Relaxed structures from a DFT study of gaseous LuF3; name: lutetium trifluoride

They can include metastable forms and fragments. An ion may have rearranged or come apart. Learned potentials proposed many of the starting structures.

The neutral form of LuF3 (3 F and 1 Lu atoms, singlet), relaxed in ωB97X-D3(BJ):
4
pbc="F F F"
Lu 0.009 -0.021 -0.014
F 0.389 1.16 -1.543
F 1.384 -0.326 1.363
F -1.782 -0.812 0.194

The cation of LuF3 (3 F and 1 Lu atoms, charge +1, doublet), relaxed in ωB97X-D3(BJ):
4
pbc="F F F"
Lu -0.014 -0.753 -0.271
F 0.695 1.08 -0.86
F 1.158 0.415 0.941
F -1.839 -0.741 0.19

The anion of LuF3 (3 F and 1 Lu atoms, charge -1, doublet), relaxed in ωB97X-D3(BJ):
4
pbc="F F F"
Lu -0.154 0.412 0.25
F 0.438 0.927 -1.599
F 1.383 -0.437 1.226
F -1.668 -0.903 0.123
